Relaxed structures from a DFT study of these cases:
- tetrakis(dimethylamido)hafnium adsorbed on a full inhibitor layer of ethanol (bound by EtOH → C2H5O* + ½ H2; 4.7 per nm²) on bare Cu(111)
- the reaction [C2H5O]* + Hf(NMe2)4 → NMe2* + [C2H5O]Hf(NMe2)3 (Hf(NMe2)4 = tetrakis(dimethylamido)hafnium) at a full inhibitor layer of ethanol (bound by EtOH → C2H5O* + ½ H2; 4.7 per nm²) on bare Cu(111)
- the reaction Hf(NMe2)4 → Hf(NMe2)3* + NMe2* (Hf(NMe2)4 = tetrakis(dimethylamido)hafnium) at a full inhibitor layer of ethanol (bound by EtOH → C2H5O* + ½ H2; 4.7 per nm²) on bare Cu(111)
- the reaction Hf(NMe2)4 → C8H23HfN4* + H* (by C-H scission; Hf(NMe2)4 = tetrakis(dimethylamido)hafnium) at a full inhibitor layer of ethanol (bound by EtOH → C2H5O* + ½ H2; 4.7 per nm²) on bare Cu(111)
- tetrakis(dimethylamido)hafnium adsorbed on a full inhibitor layer of ethanol (bound by EtOH → C2H5O* + ½ H2; 4.7 per nm²), less one molecule per cell, on bare Cu(111)
- the reaction [C2H5O]* + Hf(NMe2)4 → NMe2* + [C2H5O]Hf(NMe2)3 (Hf(NMe2)4 = tetrakis(dimethylamido)hafnium) at a full inhibitor layer of ethanol (bound by EtOH → C2H5O* + ½ H2; 4.7 per nm²), less one molecule per cell, on bare Cu(111)
- the reaction Hf(NMe2)4 → Hf(NMe2)3* + NMe2* (Hf(NMe2)4 = tetrakis(dimethylamido)hafnium) at a full inhibitor layer of ethanol (bound by EtOH → C2H5O* + ½ H2; 4.7 per nm²), less one molecule per cell, on bare Cu(111)
- the reaction Hf(NMe2)4 → C8H23HfN4* + H* (by C-H scission; Hf(NMe2)4 = tetrakis(dimethylamido)hafnium) at a full inhibitor layer of ethanol (bound by EtOH → C2H5O* + ½ H2; 4.7 per nm²), less one molecule per cell, on bare Cu(111)

They can include metastable forms and reference structures, such as a clean host or a free molecule. Learned potentials proposed many of the starting structures, and made any amorphous part.

A slab (C22Cu108H59HfN4O7), relaxed in r2SCAN+rVV10 with the first 54 atoms held:
201
Lattice="13.0813 0 0 -6.5407 11.3288 0 0 0 30" pbc="T T F"
Cu 2.907 0 6
Cu 7.267 0 6
Cu 11.628 0 6
Cu 0.727 1.259 6
Cu 5.087 1.259 6
Cu 9.448 1.259 6
Cu -1.454 2.518 6
Cu 2.907 2.518 6
Cu 7.267 2.518 6
Cu 0.727 3.776 6
Cu 5.087 3.776 6
Cu 9.448 3.776 6
Cu -1.454 5.035 6
Cu 2.907 5.035 6
Cu 7.267 5.035 6
Cu -3.634 6.294 6
Cu 0.727 6.294 6
Cu 5.087 6.294 6
Cu -1.454 7.553 6
Cu 2.907 7.553 6
Cu 7.267 7.553 6
Cu -3.634 8.811 6
Cu 0.727 8.811 6
Cu 5.087 8.811 6
Cu -5.814 10.07 6
Cu -1.453 10.07 6
Cu 2.907 10.07 6
Cu 1.454 0 8.056
Cu 5.814 0 8.056
Cu 10.174 0 8.056
Cu -0.727 1.259 8.056
Cu 3.634 1.259 8.056
Cu 7.994 1.259 8.056
Cu 1.454 2.518 8.056
Cu 5.814 2.518 8.056
Cu 10.174 2.518 8.056
Cu -0.727 3.776 8.056
Cu 3.634 3.776 8.056
Cu 7.994 3.776 8.056
Cu -2.907 5.035 8.056
Cu 1.454 5.035 8.056
Cu 5.814 5.035 8.056
Cu -0.727 6.294 8.056
Cu 3.634 6.294 8.056
Cu 7.994 6.294 8.056
Cu -2.907 7.553 8.056
Cu 1.454 7.553 8.056
Cu 5.814 7.553 8.056
Cu -5.087 8.811 8.056
Cu -0.727 8.811 8.056
Cu 3.634 8.811 8.056
Cu -2.907 10.07 8.056
Cu 1.454 10.07 8.056
Cu 5.814 10.07 8.056
Cu 2.176 1.248 10.081
Cu 6.512 1.248 10.089
Cu 10.897 1.24 10.134
Cu -0.025 2.528 10.128
Cu 4.345 2.495 10.086
Cu 8.723 2.505 10.085
Cu 2.175 3.759 10.121
Cu 6.547 3.783 10.098
Cu 10.885 3.757 10.086
Cu 0 5.027 10.077
Cu 4.334 5.013 10.092
Cu 8.716 5.016 10.131
Cu -2.199 6.309 10.129
Cu 2.176 6.281 10.107
Cu 6.546 6.279 10.083
Cu 0.002 7.55 10.146
Cu 4.352 7.55 10.112
Cu 8.708 7.532 10.083
Cu -2.183 8.801 10.074
Cu 2.159 8.794 10.122
Cu 6.534 8.786 10.113
Cu 0.001 10.039 10.1
Cu -4.381 10.082 10.121
Cu 4.351 10.054 10.114
Cu -2.184 11.317 10.119
Cu 2.195 11.322 10.117
Cu 6.519 11.308 10.08
Cu 7.251 0.029 12.077
Cu 11.61 0.022 12.15
Cu 0.707 1.252 12.062
Cu 2.889 2.522 12.119
Cu 7.241 2.503 12.088
Cu 5.095 3.762 12.09
Cu 9.421 3.793 12.134
Cu -1.475 5.03 12.062
Cu 5.085 6.248 12.083
Cu 0.686 6.296 12.113
Cu 2.941 7.481 12.148
Cu 7.252 7.552 12.123
Cu -3.654 8.807 12.054
Cu -1.477 10.093 12.096
Cu 2.892 10.106 12.148
Cu 9.386 1.213 12.182
Cu 5.151 1.262 12.187
Cu -1.411 2.514 12.19
Cu 0.688 3.714 12.172
Cu 2.995 5.004 12.182
Cu 7.214 4.951 12.187
Cu -3.597 6.286 12.188
Cu -1.499 7.502 12.189
Cu 5.072 8.715 12.156
Cu 0.742 8.829 12.236
Cu -5.783 10.054 12.157
Cu -3.684 11.271 12.17
O 3.612 1.257 13.51
O 10.135 2.519 13.519
O 1.456 5.042 13.478
O 7.942 6.277 13.523
O 5.767 10.034 13.512
O 2.366 8.762 13.56
O -0.902 8.868 13.555
H -3.349 9.114 14.572
H -0.221 6.592 14.837
C 3.538 1.467 14.911
C 10.044 2.588 14.933
H 4.22 3.507 14.863
H -0.795 4.923 14.913
C 1.345 5.126 14.894
C 7.797 6.365 14.933
H 5.661 6.64 14.89
C -1.226 9.173 14.903
C 5.933 10.06 14.923
H -5.129 10.804 14.88
H 0.173 0.736 14.962
H 8.072 3.446 14.957
C 2.449 8.813 14.973
H -1.164 10.261 15.046
H 2.899 10.913 15.025
H 8.094 1.682 15.055
H 5.511 2.312 15.061
H 6.168 4.959 15.079
H -2.656 7.584 15.136
H 2.502 1.729 15.167
H 8.029 7.391 15.246
H 1.182 10.54 15.168
C 4.486 2.561 15.349
H 10.552 3.501 15.271
H 1.546 4.135 15.326
C -0.031 5.613 15.287
H 2.117 5.813 15.258
H 3.449 8.477 15.282
C -2.609 8.671 15.252
H 6.217 9.054 15.26
C -6.094 11.068 15.324
H 3.773 0.524 15.425
H 10.586 1.734 15.363
C 8.601 2.591 15.389
H 8.539 5.704 15.403
C 6.399 5.987 15.369
H 1.722 8.11 15.404
H 4.973 10.307 15.39
C 2.182 10.217 15.469
H -0.479 8.712 15.563
H -2.885 8.932 16.278
H -0.179 2.72 16.36
H 4.451 2.702 16.433
H -0.131 5.695 16.374
H -5.983 11.11 16.412
H 8.536 2.653 16.479
H 6.296 6.079 16.453
H 2.26 10.276 16.559
H 3.767 6.506 16.991
H 3.281 4.809 17.095
H 2.103 2.155 17.286
C -0.478 2.86 17.41
H -1.305 3.573 17.422
H -1.261 7.754 17.478
C 3.595 5.671 17.687
H -0.857 1.89 17.77
H 4.568 5.432 18.147
H 0.386 7.992 18.09
N 0.616 3.34 18.22
C 1.712 2.395 18.285
H -2.635 5.902 18.416
C -0.627 7.693 18.373
N 2.604 6 18.684
H 1.417 1.449 18.764
H 2.55 2.806 18.865
N -0.628 6.358 18.922
H 3.153 8.034 18.889
H -1.012 8.431 19.095
Hf 0.89 5.06 19.258
C -1.961 5.921 19.288
C 3.019 7.126 19.498
H -1.938 4.91 19.712
H -2.418 6.58 20.042
H 3.969 6.934 20.02
H 2.268 7.356 20.263
H 1.57 2.714 21.178
N 0.919 4.71 21.278
H 0.207 6.626 21.767
C 1.356 3.489 21.918
C 0.58 5.722 22.256
H 2.267 3.639 22.518
H 0.586 3.09 22.596
H -0.206 5.372 22.943
H 1.445 6.008 22.876

A slab (C22Cu108H59HfN4O7), relaxed in r2SCAN+rVV10 with the first 54 atoms held:
201
Lattice="13.0813 0 0 -6.5407 11.3288 0 0 0 30" pbc="T T F"
Cu 2.907 0 6
Cu 7.267 0 6
Cu 11.628 0 6
Cu 0.727 1.259 6
Cu 5.087 1.259 6
Cu 9.448 1.259 6
Cu -1.454 2.518 6
Cu 2.907 2.518 6
Cu 7.267 2.518 6
Cu 0.727 3.776 6
Cu 5.087 3.776 6
Cu 9.448 3.776 6
Cu -1.454 5.035 6
Cu 2.907 5.035 6
Cu 7.267 5.035 6
Cu -3.634 6.294 6
Cu 0.727 6.294 6
Cu 5.087 6.294 6
Cu -1.454 7.553 6
Cu 2.907 7.553 6
Cu 7.267 7.553 6
Cu -3.634 8.811 6
Cu 0.727 8.811 6
Cu 5.087 8.811 6
Cu -5.814 10.07 6
Cu -1.453 10.07 6
Cu 2.907 10.07 6
Cu 1.454 0 8.056
Cu 5.814 0 8.056
Cu 10.174 0 8.056
Cu -0.727 1.259 8.056
Cu 3.634 1.259 8.056
Cu 7.994 1.259 8.056
Cu 1.454 2.518 8.056
Cu 5.814 2.518 8.056
Cu 10.174 2.518 8.056
Cu -0.727 3.776 8.056
Cu 3.634 3.776 8.056
Cu 7.994 3.776 8.056
Cu -2.907 5.035 8.056
Cu 1.454 5.035 8.056
Cu 5.814 5.035 8.056
Cu -0.727 6.294 8.056
Cu 3.634 6.294 8.056
Cu 7.994 6.294 8.056
Cu -2.907 7.553 8.056
Cu 1.454 7.553 8.056
Cu 5.814 7.553 8.056
Cu -5.087 8.811 8.056
Cu -0.727 8.811 8.056
Cu 3.634 8.811 8.056
Cu -2.907 10.07 8.056
Cu 1.454 10.07 8.056
Cu 5.814 10.07 8.056
Cu 2.181 1.245 10.077
Cu 6.518 1.25 10.085
Cu 10.9 1.243 10.129
Cu -0.023 2.53 10.125
Cu 4.351 2.492 10.085
Cu 8.726 2.505 10.082
Cu 2.181 3.758 10.116
Cu 6.55 3.785 10.098
Cu 10.887 3.759 10.082
Cu 0.009 5.025 10.079
Cu 4.334 5.014 10.088
Cu 8.717 5.021 10.129
Cu -2.2 6.303 10.112
Cu 2.172 6.281 10.113
Cu 6.547 6.281 10.079
Cu -0.004 7.534 10.14
Cu 4.35 7.55 10.116
Cu 8.717 7.549 10.106
Cu -2.191 8.805 10.086
Cu 2.173 8.795 10.088
Cu 6.53 8.787 10.113
Cu -0.01 10.043 10.098
Cu -4.378 10.065 10.145
Cu 4.349 10.056 10.113
Cu -2.184 11.314 10.109
Cu 2.196 11.323 10.113
Cu 6.523 11.306 10.074
Cu 7.253 0.014 12.085
Cu 11.602 0.023 12.137
Cu 0.708 1.253 12.054
Cu 2.901 2.528 12.123
Cu 7.245 2.503 12.082
Cu 5.098 3.766 12.087
Cu 9.424 3.788 12.13
Cu -1.463 5.029 12.053
Cu 5.081 6.251 12.083
Cu 2.932 7.494 12.15
Cu 7.24 7.551 12.118
Cu -3.676 8.81 12.142
Cu 0.706 8.807 12.149
Cu -1.405 10.093 12.129
Cu 2.888 10.093 12.143
Cu -3.69 11.295 12.147
Cu 9.383 1.21 12.179
Cu 5.157 1.256 12.171
Cu -1.405 2.516 12.184
Cu 0.709 3.716 12.157
Cu 2.99 5.014 12.177
Cu 7.216 4.958 12.192
Cu -3.582 6.268 12.17
Cu 0.672 6.3 12.157
Cu -1.454 7.512 12.178
Cu 5.061 8.718 12.159
Cu -5.797 10.065 12.165
O 3.633 1.239 13.497
O 10.145 2.515 13.516
O 1.47 5.019 13.499
O 7.981 6.299 13.514
O 2.196 8.771 13.533
O -2.201 8.882 13.518
O 5.747 10.046 13.509
H -0.026 0.835 14.946
C 3.659 1.376 14.91
C 10.038 2.56 14.931
H 4.427 3.386 14.893
H 8.106 3.505 14.942
C 1.446 4.883 14.913
C 7.857 6.429 14.923
H 5.735 6.802 14.879
C 2.185 8.826 14.948
C -2.145 8.907 14.934
C 5.812 10.129 14.925
H 8.049 1.741 15.015
H 5.669 2.133 14.98
H 0.002 3.294 14.971
H -0.7 4.915 15.016
H 0.859 10.517 15.05
H -5.282 10.948 14.983
H 6.168 5.107 15.126
H -2.404 6.781 15.13
H -0.719 7.312 15.104
H 2.573 10.938 15.051
H 2.652 1.652 15.249
H 2.277 4.234 15.215
H 8.15 7.45 15.206
H -1.434 9.683 15.249
H 10.532 1.669 15.348
C 4.674 2.414 15.333
H 10.584 3.439 15.295
H 1.45 8.103 15.326
H 3.172 8.518 15.322
H 6.107 9.148 15.321
H -3.134 9.186 15.325
H 4.81 10.356 15.312
H 3.902 0.402 15.353
C 8.592 2.621 15.368
C 0.13 4.302 15.378
H 8.563 5.738 15.405
H 1.622 5.87 15.363
C 6.444 6.134 15.379
C 1.841 10.219 15.429
C -6.281 11.19 15.358
C -1.719 7.561 15.471
H 4.702 2.52 16.421
H -6.24 11.269 16.448
H 8.515 2.67 16.458
H 0.082 4.253 16.472
H 6.35 6.267 16.461
H 1.828 10.27 16.522
H -1.703 7.561 16.563
H 2.236 2.743 17.093
H 3.512 4.936 17.082
H -2.362 5.011 17.208
H 0.735 6.787 17.515
H 11.504 2.618 17.725
H 1.8 8.072 18.103
H 0.039 8.306 18.091
C 2.237 2.842 18.188
C 3.403 4.938 18.178
C -2.223 5.201 18.285
C 0.835 7.57 18.281
H -1.984 6.26 18.409
H 3.368 5.979 18.51
H 1.359 2.305 18.562
H 3.128 2.315 18.565
N 2.22 4.225 18.61
H 4.317 4.485 18.591
C -1.519 2.97 18.768
H 9.888 5.018 18.773
N -1.183 4.376 18.854
H 10.59 2.762 19.239
H -0.775 2.356 19.285
Hf 0.62 4.987 19.616
N 0.752 7.006 19.613
C 0.859 8.005 20.65
H 1.809 8.556 20.586
H 0.049 8.747 20.582
H 2.734 3.685 21.517
N 0.732 4.305 21.528
H 0.807 7.533 21.632
H -1.297 4.745 21.859
C 1.877 3.72 22.193
C -0.435 4.327 22.388
H 1.667 2.694 22.532
H -0.711 3.316 22.726
H 2.167 4.299 23.082
H -0.264 4.936 23.288

A slab (C22Cu108H59HfN4O7), relaxed in r2SCAN+rVV10 with the first 54 atoms held:
201
Lattice="13.0813 0 0 -6.5407 11.3288 0 0 0 30" pbc="T T F"
Cu 2.907 0 6
Cu 7.267 0 6
Cu 11.628 0 6
Cu 0.727 1.259 6
Cu 5.087 1.259 6
Cu 9.448 1.259 6
Cu -1.454 2.518 6
Cu 2.907 2.518 6
Cu 7.267 2.518 6
Cu 0.727 3.776 6
Cu 5.087 3.776 6
Cu 9.448 3.776 6
Cu -1.454 5.035 6
Cu 2.907 5.035 6
Cu 7.267 5.035 6
Cu -3.634 6.294 6
Cu 0.727 6.294 6
Cu 5.087 6.294 6
Cu -1.454 7.553 6
Cu 2.907 7.553 6
Cu 7.267 7.553 6
Cu -3.634 8.811 6
Cu 0.727 8.811 6
Cu 5.087 8.811 6
Cu -5.814 10.07 6
Cu -1.453 10.07 6
Cu 2.907 10.07 6
Cu 1.454 0 8.056
Cu 5.814 0 8.056
Cu 10.174 0 8.056
Cu -0.727 1.259 8.056
Cu 3.634 1.259 8.056
Cu 7.994 1.259 8.056
Cu 1.454 2.518 8.056
Cu 5.814 2.518 8.056
Cu 10.174 2.518 8.056
Cu -0.727 3.776 8.056
Cu 3.634 3.776 8.056
Cu 7.994 3.776 8.056
Cu -2.907 5.035 8.056
Cu 1.454 5.035 8.056
Cu 5.814 5.035 8.056
Cu -0.727 6.294 8.056
Cu 3.634 6.294 8.056
Cu 7.994 6.294 8.056
Cu -2.907 7.553 8.056
Cu 1.454 7.553 8.056
Cu 5.814 7.553 8.056
Cu -5.087 8.811 8.056
Cu -0.727 8.811 8.056
Cu 3.634 8.811 8.056
Cu -2.907 10.07 8.056
Cu 1.454 10.07 8.056
Cu 5.814 10.07 8.056
Cu 2.181 1.24 10.083
Cu 10.9 1.246 10.128
Cu 6.518 1.253 10.09
Cu -0.025 2.526 10.127
Cu 4.346 2.494 10.085
Cu 8.726 2.503 10.081
Cu 2.177 3.75 10.117
Cu 6.541 3.782 10.084
Cu 10.88 3.757 10.084
Cu 0.008 5.021 10.085
Cu 4.338 5.028 10.103
Cu 8.709 5.03 10.143
Cu -2.201 6.307 10.101
Cu 2.169 6.276 10.109
Cu 6.549 6.293 10.099
Cu -0.004 7.535 10.14
Cu 4.351 7.535 10.119
Cu 8.706 7.556 10.109
Cu -2.199 8.795 10.1
Cu 2.175 8.798 10.086
Cu 6.535 8.786 10.109
Cu -0.005 10.044 10.09
Cu 4.348 10.054 10.108
Cu -2.181 11.316 10.11
Cu 2.195 11.323 10.116
Cu 6.523 11.302 10.074
Cu -4.362 10.061 10.154
Cu -1.48 5.031 12.04
Cu 7.257 0.016 12.083
Cu 11.599 0.028 12.136
Cu 0.712 1.252 12.057
Cu 2.904 2.496 12.135
Cu 7.246 2.508 12.083
Cu 5.088 3.742 12.07
Cu 9.405 3.807 12.145
Cu 5.065 6.239 12.122
Cu 2.916 7.493 12.131
Cu 5.058 8.741 12.117
Cu 0.714 8.81 12.14
Cu -5.79 10.077 12.142
Cu -1.418 10.089 12.1
Cu 9.393 1.227 12.171
Cu 5.15 1.256 12.176
Cu -1.416 2.518 12.185
Cu 0.702 3.712 12.168
Cu 2.957 4.993 12.163
Cu 7.227 4.965 12.18
Cu 0.681 6.287 12.16
Cu 9.448 6.281 12.196
Cu -1.433 7.496 12.177
Cu 7.294 7.544 12.203
Cu -3.65 8.795 12.22
Cu 2.886 10.097 12.153
Cu -3.673 11.299 12.162
H 8.752 7.494 13.139
O 2.193 8.738 13.548
O 5.771 10.035 13.496
O 3.709 1.268 13.597
O 10.153 2.519 13.565
O 1.462 5 13.553
O -2.011 8.912 13.595
O 6.333 6.377 13.66
H 9.408 5.031 14.265
H -1.557 4.985 14.749
H -3.912 10.284 14.748
H 0.987 0.267 14.79
H 8.028 1.587 14.847
H 5.847 2.39 14.753
H 4.821 4.625 14.835
H -0.993 6.655 14.783
H 12.455 0.942 14.948
C 3.832 1.696 14.945
H 1.347 2.706 14.898
C 9.244 5.906 14.894
C 5.757 6.545 14.938
H 4.854 7.17 14.862
C -1.998 9.344 14.932
C 5.965 10.117 14.895
C 10.021 2.354 14.963
H 3.417 2.707 15.042
C 1.578 4.843 14.957
H 8.229 6.255 15.026
C 2.102 8.735 14.956
H -1.414 10.267 15.025
H 8.101 3.326 15.122
H 0.991 10.57 15.094
H 2.743 10.775 15.122
H -0.148 3.559 15.217
H 2.641 4.84 15.23
H 6.631 9.301 15.201
C 0.02 0.127 15.28
H 10.477 1.4 15.258
H 1.256 8.101 15.263
H 5.733 0.742 15.367
C 5.271 1.73 15.406
C 8.569 2.371 15.381
C 0.922 3.56 15.428
C -1.531 5.89 15.364
H 3.015 8.285 15.376
H -4.005 8.678 15.431
C -3.405 9.598 15.433
H 5 9.965 15.401
H 10.581 3.149 15.478
C 5.418 5.202 15.549
H 1.132 5.715 15.455
C 1.923 10.144 15.477
H 3.229 1.039 15.588
H 6.459 7.089 15.595
H -1.491 8.591 15.554
N -2.873 6.357 15.668
H 6.325 4.63 15.762
H -0.983 5.68 16.287
H 0.158 0.207 16.364
H 5.34 2.11 16.431
H -3.396 10.056 16.426
H 8.459 2.2 16.456
H 1.072 3.412 16.503
H 4.847 5.31 16.477
H 1.906 10.173 16.571
H -0.176 9.327 17.399
H 9.2 4.419 17.461
H 6.32 8.727 17.457
H -5.205 9.552 17.517
Hf -3.192 7.233 17.623
H -0.31 7.581 17.632
H 10.717 3.631 17.895
C 7.263 8.8 18.017
H 6.126 6.433 18.112
N 7.935 7.514 18.075
C -0.548 8.552 18.083
H -1.994 10.796 18.244
C 9.938 4.316 18.263
N -1.974 8.682 18.32
N -2.584 5.602 18.633
H 7.54 5.536 18.687
C 7.065 6.518 18.674
C -2.305 9.966 18.897
H 0.025 8.624 19.019
H 7.021 9.173 19.024
H 9.44 3.828 19.113
H -3.381 10.051 19.062
H -0.718 4.84 19.266
C -1.546 5.466 19.633
H 6.808 6.781 19.711
H -1.145 6.442 19.903
H -1.808 10.109 19.867
H -1.932 4.993 20.547

A slab (C22Cu108H59HfN4O7), relaxed in r2SCAN+rVV10 with the first 54 atoms held:
201
Lattice="13.0813 0 0 -6.5407 11.3288 0 0 0 30" pbc="T T F"
Cu 2.907 0 6
Cu 7.267 0 6
Cu 11.628 0 6
Cu 0.727 1.259 6
Cu 5.087 1.259 6
Cu 9.448 1.259 6
Cu -1.454 2.518 6
Cu 2.907 2.518 6
Cu 7.267 2.518 6
Cu 0.727 3.776 6
Cu 5.087 3.776 6
Cu 9.448 3.776 6
Cu -1.454 5.035 6
Cu 2.907 5.035 6
Cu 7.267 5.035 6
Cu -3.634 6.294 6
Cu 0.727 6.294 6
Cu 5.087 6.294 6
Cu -1.454 7.553 6
Cu 2.907 7.553 6
Cu 7.267 7.553 6
Cu -3.634 8.811 6
Cu 0.727 8.811 6
Cu 5.087 8.811 6
Cu -5.814 10.07 6
Cu -1.453 10.07 6
Cu 2.907 10.07 6
Cu 1.454 0 8.056
Cu 5.814 0 8.056
Cu 10.174 0 8.056
Cu -0.727 1.259 8.056
Cu 3.634 1.259 8.056
Cu 7.994 1.259 8.056
Cu 1.454 2.518 8.056
Cu 5.814 2.518 8.056
Cu 10.174 2.518 8.056
Cu -0.727 3.776 8.056
Cu 3.634 3.776 8.056
Cu 7.994 3.776 8.056
Cu -2.907 5.035 8.056
Cu 1.454 5.035 8.056
Cu 5.814 5.035 8.056
Cu -0.727 6.294 8.056
Cu 3.634 6.294 8.056
Cu 7.994 6.294 8.056
Cu -2.907 7.553 8.056
Cu 1.454 7.553 8.056
Cu 5.814 7.553 8.056
Cu -5.087 8.811 8.056
Cu -0.727 8.811 8.056
Cu 3.634 8.811 8.056
Cu -2.907 10.07 8.056
Cu 1.454 10.07 8.056
Cu 5.814 10.07 8.056
Cu 2.166 1.24 10.122
Cu 6.515 1.248 10.089
Cu 10.886 1.265 10.083
Cu 4.342 2.499 10.098
Cu 8.72 2.502 10.087
Cu 2.171 3.755 10.105
Cu 6.512 3.757 10.081
Cu 10.89 3.755 10.089
Cu 0.001 5.016 10.079
Cu 4.355 5.017 10.141
Cu 8.727 5.03 10.093
Cu -2.196 6.307 10.104
Cu 2.175 6.271 10.096
Cu 6.541 6.301 10.096
Cu -0.012 7.537 10.133
Cu 4.353 7.53 10.098
Cu 8.707 7.552 10.11
Cu -2.192 8.798 10.112
Cu 2.178 8.802 10.082
Cu 6.541 8.792 10.116
Cu -4.346 10.046 10.105
Cu -0.01 10.047 10.095
Cu 4.341 10.04 10.104
Cu -2.188 11.318 10.141
Cu 2.19 11.321 10.125
Cu 6.537 11.321 10.07
Cu -0.015 2.497 10.178
Cu 5.057 11.318 12.044
Cu 7.264 0.021 12.096
Cu 2.857 2.482 12.126
Cu 7.272 2.504 12.083
Cu 9.409 3.796 12.136
Cu -1.501 5.032 12.059
Cu 2.957 5.019 12.144
Cu 7.258 4.976 12.066
Cu 0.671 6.292 12.128
Cu 2.922 7.502 12.089
Cu 0.727 8.823 12.115
Cu 5.069 8.877 12.121
Cu 7.262 10.059 12.068
Cu 5.125 1.229 12.189
Cu 9.407 1.239 12.18
Cu 0.668 1.257 12.208
Cu -1.447 2.513 12.178
Cu 0.684 3.739 12.164
Cu 5.13 3.769 12.175
Cu 5.092 6.237 12.151
Cu 9.416 6.256 12.185
Cu -1.44 7.484 12.189
Cu 7.315 7.517 12.221
Cu -3.643 8.752 12.2
Cu -1.401 10.1 12.158
Cu 2.904 10.109 12.205
Cu -3.604 11.282 12.151
H 8.689 7.458 13.207
O 1.482 5.072 13.527
O 5.671 7.608 13.532
O 2.184 8.658 13.543
O 4.281 2.529 13.556
O -2.042 8.848 13.579
O -5.149 11.254 13.595
O 10.297 2.331 13.653
H 8.561 5.075 14.398
H 6.413 10.311 14.622
H -1.588 5.769 14.741
H 10.767 0.674 14.792
H 10.618 4.235 14.803
C -5.644 10.678 14.795
C 10.469 1.728 14.92
H 6.419 3.327 14.942
H -0.001 3.374 14.931
C 1.336 5.049 14.934
C 5.505 7.673 14.93
C 1.824 8.502 14.9
H -2.989 10.926 14.861
C 4.368 2.669 14.96
H 4.1 6.065 14.97
H 0.849 7.996 14.955
C -2.163 8.949 14.975
H -5.032 9.799 15.043
H 6.214 1.591 15.149
H 1.695 2.941 15.078
H 1.042 10.49 15.066
H 8.377 1.363 15.15
H 3.943 3.64 15.25
H 0.578 5.786 15.228
C 8.673 5.765 15.236
H 4.781 8.464 15.174
H -1.252 10.886 15.167
H 5.755 5.553 15.263
H -3.088 8.431 15.284
H 3.76 1.887 15.435
C 5.802 2.563 15.427
C 0.945 3.666 15.395
C -2.156 5.094 15.403
H 2.277 5.356 15.408
H 2.555 7.85 15.401
H 6.462 7.964 15.392
C -2.201 10.401 15.407
H 11.289 2.224 15.46
C 5.029 6.343 15.473
H 7.828 6.373 15.538
H -1.321 8.427 15.459
H 2.735 10.336 15.544
C 1.759 9.848 15.585
H 0.244 1.185 15.682
C 9.187 1.824 15.717
C 0.878 0.338 15.939
H 8.919 2.869 15.893
N -3.304 5.813 15.937
H 1.881 0.712 16.16
H -1.506 4.754 16.213
H 5.877 2.68 16.513
H 0.845 3.611 16.485
H -2.385 10.504 16.481
H 4.851 6.387 16.553
H 1.456 9.754 16.633
H 9.273 1.313 16.681
H -6.069 11.201 16.842
H 0.353 7.55 17.185
H -4.154 9.072 17.23
H 7.179 8.881 17.329
H -0.335 5.995 17.662
C -4.975 8.818 17.914
Hf -3.103 6.558 17.952
C -0.189 7.032 17.988
H -0.753 9.642 17.995
H 8.293 4.339 18.175
N -1.46 7.673 18.283
H 9.382 2.984 18.464
N 8.286 7.495 18.486
C -1.281 9.034 18.741
H -5.01 9.598 18.688
H 6.235 7.112 18.799
C 9.044 3.945 18.872
H 0.462 7.004 18.873
H -2.246 9.505 18.94
N 10.15 4.875 19.031
C 7.187 7.119 19.348
H -1.469 3.425 19.494
H -0.692 9.064 19.669
H 8.536 3.752 19.827
H 7.349 6.125 19.765
C -1.894 4.357 19.894
H -1.088 5.083 20
H 7.079 7.824 20.184
H -2.282 4.134 20.898
